Relaxed surfaces of Cu2HgSiTe2Se2 (C2)

Miller indices refer to the conventional cell with roughly a = 12.8 Å, b = 6.0 Å, c = 6.0 Å, beta = 116.8°. A slab's termination, or an adsorbate's site, needn't be the most stable one. Unless it was free, the lattice is the bulk crystal's, which may come from another functional.

A (100) slab (4 Cu, 2 Hg, 4 Se, 2 Si and 4 Te atoms), relaxed in RPBE:
16
Lattice="6.11 0 0 0 6.1015 0 0 0 25.8676" pbc="T T F"
Te 4.737 1.844 8.328
Cu 0.117 5.998 8.318
Se 1.502 4.201 8.574
Hg 3.1 0.058 9.903
Si 0.114 3.071 10.079
Se 1.344 1.679 11.529
Te 4.706 4.456 11.645
Cu 2.962 2.952 12.915
Cu 6.017 0.223 12.953
Te 1.651 4.821 14.222
Se 4.399 1.496 14.338
Si 3.169 0.104 15.788
Hg 0.045 3.118 15.965
Se 4.557 5.075 17.294
Te 1.682 1.331 17.539
Cu 3.172 3.279 17.549

A (100) slab with C added as an adsorbate (1 C, 4 Cu, 2 Hg, 4 Se, 2 Si and 4 Te atoms, net moment 0.2 μB), relaxed in RPBE with the first 11 atoms held:
17
Lattice="0 6.1015 0 -6.11 0 0 0 0 25.8676" pbc="T T F"
Te -1.373 1.844 7.078
Cu -5.993 5.998 7.068
Se -4.608 4.201 7.324
Hg -3.01 0.058 8.653
Si -5.996 3.071 8.829
Se -4.766 1.679 10.279
Te -1.404 4.456 10.395
Cu -0.093 0.223 11.703
Cu -3.148 2.952 11.665
Te -4.46 4.821 12.972
Se -1.711 1.496 13.088
Si -3.041 0.268 14.561
Hg -0.224 3.523 14.724
C -3.761 1.514 15.692
Cu -2.882 3.154 15.915
Se -1.885 5.229 16.218
Te -5.4 1.711 16.885

A (100) slab (4 Cu, 2 Hg, 4 Se, 2 Si and 4 Te atoms), relaxed in RPBE with the first 11 atoms held:
16
Lattice="0 6.1015 0 -6.11 0 0 0 0 25.8676" pbc="T T F"
Te -1.373 1.844 7.078
Cu -5.993 5.998 7.068
Se -4.608 4.201 7.324
Hg -3.01 0.058 8.653
Si -5.996 3.071 8.829
Se -4.766 1.679 10.279
Te -1.404 4.456 10.395
Cu -0.093 0.223 11.703
Cu -3.148 2.952 11.665
Te -4.46 4.821 12.972
Se -1.711 1.496 13.088
Si -2.941 0.102 14.533
Hg -6.054 3.121 14.72
Se -1.557 5.066 16.038
Te -4.43 1.32 16.292
Cu -2.952 3.276 16.304

A (100) slab with O added as an adsorbate (4 Cu, 2 Hg, 1 O, 4 Se, 2 Si and 4 Te atoms), relaxed in r2SCAN+rVV10 with the first 11 atoms held:
17
Lattice="5.9093 0 0 0 5.9321 0 0 0 25.5695" pbc="T T F"
Te 4.154 4.572 7.017
Cu 0.095 0.192 7.116
Se 1.887 1.534 7.268
Hg 5.816 2.952 8.615
Si 2.936 0.102 8.723
Se 4.306 1.279 10.183
Te 1.579 4.545 10.269
Cu 3.055 2.853 11.494
Cu 5.7 5.819 11.576
Te 1.265 1.579 12.8
Se 4.448 4.245 12.886
O 1.007 2.796 14.401
Hg 3.011 0.122 14.468
Si 5.545 3.595 14.833
Cu 2.294 3.747 15.867
Se 0.545 5.216 16.115
Te 4.074 2.109 16.246

A (100) slab with O added as an adsorbate (4 Cu, 2 Hg, 1 O, 4 Se, 2 Si and 4 Te atoms), relaxed in r2SCAN+rVV10 with the first 11 atoms held:
17
Lattice="5.9093 0 0 0 5.9321 0 0 0 25.5695" pbc="T T F"
Te 4.154 4.572 7.017
Cu 0.095 0.192 7.116
Se 1.887 1.534 7.268
Hg 5.816 2.952 8.615
Si 2.936 0.102 8.723
Se 4.306 1.279 10.183
Te 1.579 4.545 10.269
Cu 3.055 2.853 11.494
Cu 5.7 5.819 11.576
Te 1.265 1.579 12.8
Se 4.448 4.245 12.886
Si 5.877 3.172 14.294
Hg 3.156 0.403 14.537
O 0.673 4.513 14.896
Cu 3.268 3.078 16.121
Te 5.165 1.598 16.154
Se 1.79 4.708 16.362

A (100) slab with S added as an adsorbate (4 Cu, 2 Hg, 1 S, 4 Se, 2 Si and 4 Te atoms), relaxed in r2SCAN+rVV10 with the first 11 atoms held:
17
Lattice="5.9093 0 0 0 5.9321 0 0 0 25.5695" pbc="T T F"
Te 4.154 4.572 7.017
Cu 0.095 0.192 7.116
Se 1.887 1.534 7.268
Hg 5.816 2.952 8.615
Si 2.936 0.102 8.723
Se 4.306 1.279 10.183
Te 1.579 4.545 10.269
Cu 3.055 2.853 11.494
Cu 5.7 5.819 11.576
Te 1.265 1.579 12.8
Se 4.448 4.245 12.886
Si 5.861 3.111 14.313
Hg 3.041 0.13 14.476
Se 0.972 4.618 15.643
Te 4.962 1.42 16.088
Cu 2.518 3.443 16.718
S 4.053 2.667 17.892

A (100) slab with S added as an adsorbate (4 Cu, 2 Hg, 1 S, 4 Se, 2 Si and 4 Te atoms), relaxed in r2SCAN+rVV10 with the first 11 atoms held:
17
Lattice="5.9093 0 0 0 5.9321 0 0 0 25.5695" pbc="T T F"
Te 4.154 4.572 7.017
Cu 0.095 0.192 7.116
Se 1.887 1.534 7.268
Hg 5.816 2.952 8.615
Si 2.936 0.102 8.723
Se 4.306 1.279 10.183
Te 1.579 4.545 10.269
Cu 3.055 2.853 11.494
Cu 5.7 5.819 11.576
Te 1.265 1.579 12.8
Se 4.448 4.245 12.886
Si 0.042 3.22 14.326
Hg 3.491 0.866 14.482
Cu 3.399 4.112 15.077
Se 1.237 4.887 15.568
Te 4.802 2.371 16.42
S 0.82 4.062 17.545

A (100) slab (4 Cu, 2 Hg, 4 Se, 2 Si and 4 Te atoms), relaxed in r2SCAN+rVV10 with the first 11 atoms held:
16
Lattice="5.9093 0 0 0 5.9321 0 0 0 25.5695" pbc="T T F"
Te 4.154 4.572 7.017
Cu 0.095 0.192 7.116
Se 1.887 1.534 7.268
Hg 5.816 2.952 8.615
Si 2.936 0.102 8.723
Se 4.306 1.279 10.183
Te 1.579 4.545 10.269
Cu 3.055 2.853 11.494
Cu 5.7 5.819 11.576
Te 1.265 1.579 12.8
Se 4.448 4.245 12.886
Si 5.824 3.074 14.342
Hg 2.942 5.921 14.461
Se 0.957 4.514 15.797
Cu 2.756 3.18 15.956
Te 4.602 1.621 16.052

A (100) slab (4 Cu, 2 Hg, 4 Se, 2 Si and 4 Te atoms), relaxed in HSE06+D4 with the first 11 atoms held:
16
Lattice="5.9093 0 0 0 5.9321 0 0 0 25.5695" pbc="T T F"
Te 4.154 4.572 7.017
Cu 0.095 0.192 7.116
Se 1.887 1.534 7.268
Hg 5.816 2.952 8.615
Si 2.936 0.102 8.723
Se 4.306 1.279 10.183
Te 1.579 4.545 10.269
Cu 3.055 2.853 11.494
Cu 5.7 5.819 11.576
Te 1.265 1.579 12.8
Se 4.448 4.245 12.886
Si 5.822 3.064 14.313
Hg 2.941 5.92 14.401
Se 0.995 4.48 15.74
Te 4.647 1.558 15.986
Cu 2.75 3.073 15.97

A (100) slab (6 Cu, 3 Hg, 6 Se, 3 Si and 6 Te atoms), relaxed in r2SCAN+rVV10:
24
Lattice="5.9093 0 0 0 5.9321 0 0 0 31.225" pbc="T T F"
Te 4.149 4.592 8.269
Cu 0.101 0.196 8.364
Se 1.877 1.557 8.517
Hg 5.824 2.99 9.874
Si 2.935 0.132 9.97
Se 4.304 1.31 11.426
Te 1.595 4.57 11.526
Cu 3.068 2.879 12.765
Cu 5.704 5.851 12.801
Te 1.241 1.618 14.043
Se 4.477 4.285 14.141
Si 5.8 3.079 15.612
Hg 2.845 5.882 15.612
Se 1.213 4.285 17.084
Te 4.448 1.618 17.182
Cu 5.895 5.851 18.424
Cu 2.622 2.879 18.46
Te 4.095 4.57 19.699
Se 1.386 1.31 19.799
Si 2.755 0.132 21.255
Hg 5.775 2.99 21.351
Se 3.813 1.557 22.708
Cu 5.589 0.196 22.861
Te 1.541 4.592 22.956

A (101) slab (10 Cu, 5 Hg, 10 Se, 5 Si and 10 Te atoms), relaxed in r2SCAN+rVV10:
40
Lattice="5.9321 0 0 0 16.201 0 0 0 22.7659" pbc="T T F"
Te 1.771 11.993 6.755
Se 1.295 4.245 7.069
Te 1.553 0.501 7.198
Se 1.539 7.982 7.257
Hg 0.451 14.147 7.664
Cu 0.625 10.055 7.808
Cu 0.147 2.424 8.039
Si 0.685 6.102 8.121
Cu 2.459 4.459 9.143
Cu 2.66 12.546 9.082
Si 3.021 0.384 9.219
Se 4.148 14.554 9.228
Se 4.09 2.45 9.255
Te 4.625 10.747 9.263
Te 4.536 6.138 9.486
Hg 2.955 8.599 9.531
Cu 5.698 14.442 11.033
Se 1.293 12.54 11.121
Te 1.487 0.156 11.268
Hg 5.822 2.476 11.383
Si 0.075 10.577 11.383
Te 1.487 4.797 11.498
Se 1.293 8.614 11.645
Cu 5.698 6.711 11.733
Hg 2.955 12.554 13.235
Te 4.536 15.015 13.28
Se 4.09 2.502 13.511
Si 3.021 4.568 13.547
Se 4.148 6.6 13.538
Te 4.625 10.406 13.503
Cu 2.459 0.494 13.623
Cu 2.66 8.607 13.684
Si 0.685 15.052 14.645
Cu 0.147 2.529 14.727
Cu 0.625 11.099 14.958
Hg 0.451 7.007 15.102
Se 1.539 13.171 15.509
Te 1.553 4.452 15.568
Se 1.295 0.708 15.697
Te 1.771 9.161 16.011

A (20-1) slab (12 Cu, 6 Hg, 12 Se, 6 Si and 12 Te atoms), relaxed in r2SCAN+rVV10 with the first 22 atoms held:
48
Lattice="7.0832 0 0 -2.1152 10.774 0 0 0 29.8468" pbc="T T F"
Se 1.231 4.456 11.589
Se 3.716 9.843 11.589
Hg 5.765 3.865 12.326
Hg 1.166 9.252 12.326
Se 2.075 0.8 13.062
Se 4.559 6.187 13.062
Cu 6.892 0.125 13.481
Cu 2.293 5.512 13.481
Te 5.63 2.106 14.495
Te 1.031 7.492 14.495
Si 3.18 1.62 14.923
Si 5.664 7.007 14.923
Te 1.958 3.799 15.352
Te 4.442 9.186 15.352
Cu -0.367 3.472 16.365
Cu 2.117 8.859 16.365
Se 3.274 0.248 16.785
Se 5.758 5.635 16.785
Hg 3.209 5.044 17.521
Hg -1.391 10.431 17.521
Se 6.602 1.979 18.257
Se 2.003 7.366 18.257
Se 0.285 4.906 7.78
Se 2.506 10.745 7.859
Hg 3.191 8.392 8.157
Cu 5.45 4.314 8.866
Cu 0.518 10.049 8.941
Te 1.013 1.179 9.008
Te 3.626 6.08 9.283
Si 1.09 5.725 9.66
Si 5.846 0.54 9.794
Te -0.087 7.972 10.154
Te 4.42 2.576 10.275
Cu 1.994 2.228 11.109
Cu 4.618 7.646 11.104
Cu 4.368 1.2 18.742
Cu -0.244 6.615 18.716
Te 2.993 3.234 19.656
Te -1.45 8.649 19.678
Si 3.125 8.393 20.042
Si 0.562 2.617 20.204
Te -0.79 4.804 20.509
Te 2.127 10.516 20.823
Cu -0.359 10.533 20.906
Cu 3.821 5.098 21.048
Hg 1.17 6.063 21.671
Se 0.535 1.407 22.014
Se 3.363 7.145 22.066

A (001) slab (12 Cu, 6 Hg, 12 Se, 6 Si and 12 Te atoms), relaxed in r2SCAN+rVV10 with the first 22 atoms held:
48
Lattice="6.9911 0 0 -1.9575 10.7435 0 0 0 30.097" pbc="T T F"
Te 1.028 0.958 11.674
Te 3.545 6.33 11.674
Hg 3.66 1.552 12.409
Hg -0.815 6.923 12.409
Te 0.413 4.521 13.144
Te 2.93 9.893 13.144
Cu 2.737 5.305 13.874
Cu -1.737 10.677 13.874
Se 3.817 3.249 14.527
Se -0.657 8.621 14.527
Si 6.054 3.533 15.049
Si 1.58 8.905 15.049
Se 0.277 1.633 15.57
Se 2.793 7.005 15.57
Cu 2.548 2.119 16.223
Cu 5.065 7.49 16.223
Te 5.949 5.203 16.953
Te 1.475 10.575 16.953
Hg 6.064 0.425 17.688
Hg 1.59 5.797 17.688
Te 2.818 3.395 18.423
Te 5.335 8.767 18.423
Te 2.278 0.248 7.666
Te 4.986 5.355 7.773
Hg 4.103 7.782 8.226
Cu 4.169 1.042 9.037
Se 1.477 4.211 9.056
Cu 0.047 6.089 9.141
Se 3.893 10.018 9.289
Si -0.723 10.128 9.692
Si 3.582 4.602 9.797
Se 0.376 8.129 10.288
Se 4.918 2.79 10.365
Cu 0.275 3.29 10.89
Cu 2.685 8.624 10.893
Cu 5.124 4.234 19.205
Cu 0.644 9.606 19.197
Se 6.283 2.144 19.783
Se 1.686 7.498 19.803
Si 3.966 7.615 20.282
Si 1.495 2.639 20.43
Se 2.886 0.695 20.802
Se 5.043 5.77 21.022
Cu 0.4 5.867 20.954
Cu 5.305 0.501 21.109
Hg -0.918 10.143 21.835
Te 1.471 4.058 22.371
Te 3.727 9.114 22.398

A (20-1) slab (12 Cu, 6 Hg, 12 Se, 6 Si and 12 Te atoms), relaxed in r2SCAN+rVV10:
48
Lattice="5.9321 0 0 0 12.8646 0 0 0 29.8468" pbc="T T F"
Se 4.325 4.652 7.797
Se 1.085 10.721 7.875
Hg 2.946 12.323 8.239
Cu 5.772 3.314 8.902
Cu 2.491 9.149 8.943
Te 1.47 6.88 9.007
Te 4.94 0.829 9.253
Si 3.19 5.185 9.625
Si 0.115 11.451 9.879
Te 1.86 3.057 10.249
Te 4.598 9.391 10.221
Cu 3.101 0.98 11.114
Cu 0.071 7.375 11.056
Se 4.304 5.776 11.593
Se 1.492 12.102 11.609
Hg 0.003 3.76 12.22
Hg 2.988 9.913 12.463
Se 4.424 1.583 13.067
Se 1.333 7.938 13.05
Cu 2.914 6.194 13.496
Cu 0.06 12.674 13.477
Te 1.642 4.215 14.483
Te 4.716 10.689 14.488
Si 3.151 2.226 14.895
Si 0.185 8.625 14.952
Te 1.75 0.162 15.359
Te 4.608 6.636 15.364
Cu 5.88 4.657 16.351
Cu 3.026 11.042 16.37
Se 4.299 2.913 16.796
Se 1.458 9.269 16.78
Hg 0.022 0.938 17.384
Hg 2.969 7.091 17.627
Se 4.458 11.614 18.237
Se 1.338 5.075 18.254
Cu 0.134 9.871 18.733
Cu 3.037 3.476 18.791
Te 1.631 1.46 19.625
Te 4.826 7.795 19.598
Si 3.081 12.265 19.968
Si 0.224 5.666 20.222
Te 1.974 10.022 20.593
Te 4.436 3.971 20.84
Cu 5.457 1.702 20.904
Cu 2.806 7.537 20.945
Hg 5.912 11.393 21.608
Se 4.051 0.131 21.972
Se 1.358 6.199 22.05

A (001) slab (12 Cu, 6 Hg, 12 Se, 6 Si and 12 Te atoms), relaxed in r2SCAN+rVV10:
48
Lattice="5.9321 0 0 0 12.6613 0 0 0 30.097" pbc="T T F"
Te 1.767 8.335 7.664
Te 4.831 2.197 7.796
Hg 3.074 0.299 8.311
Se 4.446 5.878 9.04
Cu 0.158 9.556 9.042
Cu 3.352 3.81 9.148
Se 1.028 11.89 9.279
Si 3.042 7.589 9.625
Si 0.146 1.385 9.874
Se 4.191 9.523 10.349
Se 1.39 3.279 10.35
Cu 5.817 5.163 10.838
Cu 2.821 11.446 10.892
Te 1.675 6.811 11.643
Te 4.51 0.554 11.695
Hg 5.911 8.896 12.315
Hg 2.938 2.73 12.566
Te 4.644 4.822 13.122
Te 1.599 11.079 13.144
Cu 5.836 0.188 13.865
Cu 2.928 6.577 13.86
Se 1.279 2.057 14.544
Se 4.343 8.417 14.524
Si 3.094 10.288 15.034
Si 0.128 4.009 15.063
Se 1.377 5.881 15.573
Se 4.245 12.24 15.553
Cu 2.87 1.448 16.232
Cu 5.894 7.72 16.237
Te 4.565 3.218 16.953
Te 1.678 9.475 16.975
Hg 5.904 11.567 17.531
Hg 2.945 5.401 17.782
Te 1.544 1.082 18.402
Te 4.641 7.486 18.454
Cu 5.787 2.851 19.205
Cu 2.851 9.134 19.259
Se 1.225 4.774 19.748
Se 4.356 11.018 19.747
Si 3.112 0.251 20.223
Si 0.076 6.708 20.472
Se 3.994 2.407 20.818
Cu 0.386 10.487 20.949
Cu 3.124 4.741 21.055
Se 1.48 8.419 21.057
Hg 0.108 1.337 21.786
Te 1.865 12.1 22.301
Te 4.733 5.962 22.433

A (100) slab (8 Cu, 4 Hg, 8 Se, 4 Si and 8 Te atoms), relaxed in r2SCAN+rVV10 with the first 10 atoms held:
32
Lattice="5.9093 0 0 0 5.9321 0 0 0 36.8804" pbc="T T F"
Hg 2.845 0.008 15.612
Si 5.8 3.13 15.612
Se 1.213 4.336 17.08
Te 4.459 1.662 17.186
Cu 2.628 2.933 18.44
Cu 5.907 5.899 18.441
Te 4.075 4.628 19.695
Se 1.413 1.37 19.801
Si 2.735 0.164 21.268
Hg 5.69 2.974 21.268
Te 4.154 4.642 8.267
Cu 0.094 0.261 8.363
Se 1.884 1.604 8.515
Hg 5.822 3.031 9.869
Si 2.935 0.175 9.971
Se 4.303 1.354 11.429
Te 1.591 4.614 11.524
Cu 3.065 2.922 12.764
Cu 5.7 5.892 12.803
Te 1.236 1.665 14.041
Se 4.469 4.33 14.144
Se 4.065 1.364 22.736
Te 1.389 4.631 22.84
Cu 2.834 2.926 24.078
Cu 5.469 5.888 24.117
Te 1.034 1.648 25.356
Se 4.232 4.32 25.452
Si 5.599 3.141 26.91
Hg 2.712 0.065 27.011
Se 0.742 4.57 28.365
Cu 2.531 3.227 28.518
Te 4.381 1.676 28.613

A (100) slab (6 Cu, 3 Hg, 6 Se, 3 Si and 6 Te atoms), relaxed in r2SCAN+rVV10 with the first 12 atoms held:
24
Lattice="5.9093 0 0 0 5.9321 0 0 0 29.9727" pbc="T T F"
Se 1.432 4.336 11.426
Te 4.679 1.662 11.532
Cu 2.847 2.933 12.785
Cu 0.217 5.899 12.787
Te 4.295 4.628 14.04
Se 1.632 1.37 14.147
Si 2.955 0.164 15.614
Hg 0 2.974 15.614
Se 4.277 1.37 17.081
Te 1.614 4.628 17.187
Cu 3.062 2.933 18.442
Cu 5.692 5.899 18.441
Te 2.268 2.261 8.031
Se 5.368 5.149 8.231
Cu 0.123 1.308 9.3
Cu 4.242 3.228 9.39
Si 0.61 3.581 9.421
Hg 2.99 0.03 9.989
Te 1.247 1.645 19.669
Se 4.447 4.363 19.776
Si 5.825 3.167 21.238
Hg 2.857 0.09 21.501
Se 1.188 4.339 22.656
Te 4.542 1.763 22.864

A (100) slab (6 Cu, 3 Hg, 6 Se, 3 Si and 6 Te atoms), relaxed in r2SCAN+rVV10 with the first 12 atoms held:
24
Lattice="5.9093 0 0 0 5.9321 0 0 0 29.9727" pbc="T T F"
Se 1.432 4.336 11.426
Te 4.679 1.662 11.532
Cu 2.847 2.933 12.785
Cu 0.217 5.899 12.787
Te 4.295 4.628 14.04
Se 1.632 1.37 14.147
Si 2.955 0.164 15.614
Hg 0 2.974 15.614
Se 4.277 1.37 17.081
Te 1.614 4.628 17.187
Cu 3.062 2.933 18.442
Cu 5.692 5.899 18.441
Te 2.253 2.287 8.018
Se 5.332 5.167 8.247
Cu 0.126 1.318 9.303
Cu 4.233 3.21 9.387
Si 0.592 3.599 9.418
Hg 2.924 0.095 10.006
Te 1.248 1.646 19.67
Se 4.443 4.367 19.775
Si 5.82 3.169 21.227
Hg 2.85 0.088 21.515
Se 1.171 4.343 22.657
Te 4.552 1.762 22.861

A (110) slab (12 Cu, 6 Hg, 12 Se, 6 Si and 12 Te atoms), relaxed in r2SCAN+rVV10 with the first 22 atoms held:
48
Lattice="6.9911 0 0 -2.1817 10.7958 0 0 0 30.0203" pbc="T T F"
Se 2.575 0.64 11.644
Se 4.98 6.038 11.644
Hg 6.183 3.715 12.383
Hg 1.597 9.112 12.383
Te 1.824 4.31 13.117
Te 4.229 9.708 13.117
Cu 2.632 1.945 13.66
Cu 5.036 7.342 13.66
Te 4.955 2.494 14.579
Te 0.369 7.892 14.579
Si 6.305 0.426 15.148
Si 1.719 5.824 15.148
Se 1.551 0.877 15.535
Se 3.956 6.275 15.535
Cu 5.226 4.379 16.286
Cu 0.639 9.777 16.286
Se 0.506 4.916 16.898
Se 2.91 10.314 16.898
Hg 1.709 2.593 17.637
Hg 4.114 7.991 17.637
Te 4.341 3.188 18.371
Te -0.246 8.586 18.371
Te 4.112 0.39 7.711
Te -0.851 5.44 7.771
Hg -0.432 10.12 8.116
Cu 2.136 9 8.917
Cu 0.153 3.583 9.126
Te 2.64 3.759 9.063
Te 4.658 8.838 9.371
Si -0.845 6.757 9.791
Si 3.78 1.732 9.941
Se 1.354 7.354 10.344
Se 6.06 1.935 10.367
Cu 2.735 5.423 10.972
Cu -1.825 10.792 10.992
Cu 5.132 0.805 18.966
Cu 0.446 6.171 18.974
Te 2.832 6.781 19.797
Te 0.49 1.375 19.873
Si 4.332 4.807 20.337
Si -0.461 9.982 20.469
Se 1.902 10.303 20.778
Cu 0.986 3.566 21.009
Se -0.565 5.335 20.982
Cu 3.681 8.699 21.134
Hg 3.751 1.754 21.757
Se 3.036 4.084 22.164
Se -1.374 9.17 22.294
